Relaxed point defects in Na4TaBi3O12 (R-3)

Each is one defect in a periodic cell, named by the atoms that it adds and removes. Nearby atoms may have rearranged, and its site needn't be the most stable one. Unless it was free, the lattice is the bulk crystal's, which may come from another functional.

One interstitial Na atom (Bi24Na33O96Ta8, charge +1), loosely relaxed in r2SCAN:
161
Lattice="0 12.7905 5.2634 11.0769 -6.3952 5.2634 11.0769 6.3952 -5.2634" pbc="T T T"
O 10.014 5.076 -3.804
O 12.767 6.144 -3.796
O 10.464 7.99 -3.811
Ta 11.076 6.403 -2.88
Bi 11.068 9.576 -2.459
Bi 8.335 4.822 -2.448
Bi 13.821 4.812 -2.449
O 9.04 3.108 -1.454
O 12.002 5.14 -1.494
O 9.525 6.235 -1.493
O 11.689 7.836 -1.498
O 14.509 3.101 -1.429
O 6.505 5.098 -1.442
O 14.95 6.296 -1.448
O 9.245 9.821 -1.448
O 12.234 10.988 -1.401
Na 5.538 3.199 -0.61
Na 13.748 8.052 -0.504
Na 11.133 3.205 -0.444
Na 16.618 3.197 -0.38
Na 8.285 7.952 -0.448
Na 11.075 12.789 -0.38
Na 2.763 1.545 0.403
Na 8.36 1.622 0.403
Na 13.87 1.559 0.447
Na 19.406 1.653 0.443
Na 5.495 6.43 0.404
Na 11.078 6.393 0.379
Na 8.342 11.148 0.443
Na 11.03 15.989 0.447
Na 16.516 6.34 0.503
Na 13.849 11.308 0.504
O 4.923 1.689 1.324
O 7.155 3.417 1.324
O 4.542 4.486 1.324
O 15.455 -1.413 1.442
O 12.733 3.325 1.447
O 21.185 4.524 1.429
O 13.218 6.497 1.4
O 18.638 6.502 1.446
O 9.942 8.17 1.43
O 12.928 9.389 1.447
O 15.632 14.085 1.4
O 7.667 16.103 1.441
O 13.129 16.09 1.446
O 4.401 -1.427 1.452
O 10.005 -1.329 1.454
O 12.754 -0.261 1.459
O 7.36 -0.225 1.454
O 18.446 -0.208 1.454
O 10.453 1.588 1.467
O 15.979 1.773 1.492
O 1.664 3.334 1.454
O 18.165 3.372 1.492
O 15.674 4.448 1.497
O 10.113 4.523 1.451
O 2.105 6.497 1.451
O 7.595 6.486 1.454
O 4.477 8.257 1.468
O 7.227 9.328 1.454
O 4.928 11.174 1.459
O 10.452 11.363 1.492
O 7.212 12.911 1.454
O 12.63 12.981 1.497
O 10.162 14.055 1.493
O 15.617 8.314 1.603
O 18.223 9.369 1.603
O 16.007 11.098 1.603
Ta 11.073 -0.005 2.383
Bi 16.608 0.036 2.447
Ta 5.539 3.198 2.44
Bi 19.359 4.782 2.448
Ta 5.546 9.591 2.383
Bi 11.078 9.624 2.448
Bi 8.342 14.38 2.447
Bi 5.543 0.015 2.474
Bi 2.782 4.787 2.474
Bi 8.295 4.791 2.474
Bi 13.857 4.781 2.458
Bi 13.826 14.388 2.458
Bi 8.328 -1.597 2.805
Bi 13.813 -1.588 2.815
Bi 11.077 3.167 2.814
Bi 2.796 8.009 2.815
Bi 8.298 8.011 2.805
Bi 13.86 8 2.789
Bi 19.374 8.005 2.788
Ta 16.616 9.593 2.823
Bi 5.546 12.756 2.815
Bi 16.612 12.777 2.788
Ta 16.609 3.2 2.879
Ta 11.082 12.796 2.879
O 6.147 1.694 3.661
O 3.932 3.422 3.659
O 6.537 4.477 3.66
O 9.026 -3.299 3.816
O 14.488 -3.312 3.822
O 11.993 -1.264 3.77
O 9.525 -0.19 3.766
O 14.944 -0.12 3.809
O 11.703 1.429 3.77
O 17.226 1.617 3.804
O 9.227 3.402 3.816
O 14.928 3.463 3.809
O 17.678 4.534 3.795
O 12.213 4.621 3.833
O 3.516 6.289 3.817
O 14.56 6.306 3.809
O 20.05 6.295 3.812
O 0.97 8.267 3.834
O 6.481 8.343 3.766
O 12.042 8.269 3.812
O 3.99 9.419 3.771
O 9.422 9.466 3.816
O 20.491 9.458 3.809
O 6.176 11.018 3.77
O 11.702 11.203 3.796
O 3.709 13 3.808
O 14.795 13.017 3.809
O 9.401 13.052 3.803
O 12.15 14.12 3.809
O 6.7 14.204 3.82
O 17.754 14.218 3.811
O 6.523 -1.294 3.863
O 8.937 6.295 3.863
O 17.613 8.305 3.939
O 15.001 9.374 3.939
O 17.232 11.102 3.939
Na 11.125 -3.197 4.815
Na 8.306 1.484 4.758
Na 13.814 1.643 4.819
Na 5.639 6.452 4.759
Na 2.749 11.139 4.82
Na 8.285 11.233 4.815
Na 11.077 6.399 4.884
Na 16.66 6.361 4.859
Na 13.795 11.17 4.859
Na 19.393 11.247 4.859
Na 5.538 3.199 5.263
Na 11.08 0.002 5.642
Na 5.536 9.594 5.642
Na 13.87 4.839 5.711
Na 11.021 9.587 5.707
Na 8.406 4.739 5.767
Na 16.616 9.593 5.873
O 9.921 1.803 6.663
O 12.91 2.97 6.711
O 7.204 6.496 6.71
O 15.65 7.693 6.704
O 7.645 9.691 6.692
O 13.115 9.684 6.717
O 10.465 4.955 6.76
O 12.629 6.556 6.755
O 10.153 7.652 6.756
Bi 11.087 3.216 7.721
Bi 8.334 7.98 7.712
Bi 13.82 7.97 7.71
Ta 11.079 6.389 8.143
O 11.691 4.802 9.073
O 9.388 6.648 9.059
O 12.141 7.716 9.066
